Relaxed structures: In0.5Ga0.5As/In0.875Ga0.125As0.3125P0.6875 on InP(001)

Each layer is strained to the substrate's lattice, and an alloy is one quasirandom cell.

A superlattice of the two layers (As33Ga14In34P15), relaxed in r2SCAN:
96
Lattice="8.3226 0 0 0 8.3226 0 0 0 35.2402" pbc="T T T"
Ga 4.194 4.176 0.722
Ga 8.282 4.222 0.691
Ga 4.192 8.302 0.741
In 8.296 8.268 0.74
As 2.072 4.171 1.999
As 2.191 0 2.133
As 6.242 4.247 2.116
As 6.133 8.229 2.232
In 2.116 2.131 3.629
In 6.215 2.114 3.65
In 2.117 6.201 3.638
Ga 6.197 6.198 3.613
As 8.206 6.239 5.015
As 4.273 6.135 5.139
As 0.01 2.074 5.152
As 4.16 2.19 5.254
Ga 4.204 4.2 6.646
In 8.286 4.2 6.644
In 4.198 8.29 6.647
In 8.278 8.274 6.652
As 2.19 4.268 8.041
As 6.136 4.163 8.158
As 2.08 8.212 8.162
As 6.236 0.006 8.279
In 2.119 2.116 9.55
Ga 2.125 6.199 9.54
Ga 6.2 2.123 9.576
Ga 6.207 6.208 9.556
As 0.006 6.131 10.836
As 8.22 2.198 10.949
As 4.165 6.236 10.963
As 4.262 2.082 11.076
Ga 8.29 4.205 12.347
In 8.291 8.289 12.325
Ga 4.189 4.198 12.377
Ga 4.202 8.282 12.378
As 2.171 0.002 13.731
As 2.071 4.168 13.666
As 6.247 4.276 13.765
As 6.161 8.214 13.848
In 2.101 2.101 15.269
In 6.225 2.109 15.251
In 2.089 6.23 15.273
Ga 6.228 6.22 15.275
As 4.264 6.213 16.735
As 8.215 6.247 16.718
As 4.172 2.105 16.837
As 8.315 2.075 16.794
In 8.288 4.178 18.322
In 4.227 8.291 18.317
In 8.254 8.305 18.342
In 4.191 4.192 18.379
P 2.063 4.194 19.763
As 2.093 8.297 19.82
P 6.226 0 19.886
P 6.256 4.161 19.853
In 6.216 2.098 21.345
In 2.098 2.156 21.268
In 2.058 6.174 21.339
In 6.263 6.225 21.337
As 0.031 2.089 22.836
P 0.005 6.223 22.807
As 4.12 2.203 22.926
As 4.156 6.128 22.888
In 0.018 4.215 24.346
In 0.077 8.258 24.303
In 4.09 8.305 24.327
Ga 4.137 4.192 24.391
P 6.145 4.171 25.679
As 6.252 0.001 25.763
P 2.17 4.266 25.778
P 2.077 8.211 25.869
In 2.097 2.098 27.183
In 6.225 2.153 27.214
Ga 2.104 6.217 27.191
In 6.224 6.18 27.222
P 0.112 6.199 28.541
P 0.007 2.114 28.63
P 4.052 6.229 28.579
P 4.154 2.088 28.672
In 8.315 8.298 30.009
In 0.042 4.179 30.103
In 4.124 4.187 30.096
In 4.17 8.291 30.074
P 6.238 4.189 31.509
P 6.264 8.29 31.523
P 2.09 4.16 31.604
As 2.059 8.321 31.605
In 6.232 2.09 32.952
In 6.269 6.227 33.026
In 2.095 2.127 33.112
In 2.052 6.191 33.108
As 4.219 2.073 34.638
As 8.27 2.173 34.579
P 8.298 6.148 34.557
As 4.184 6.245 34.612
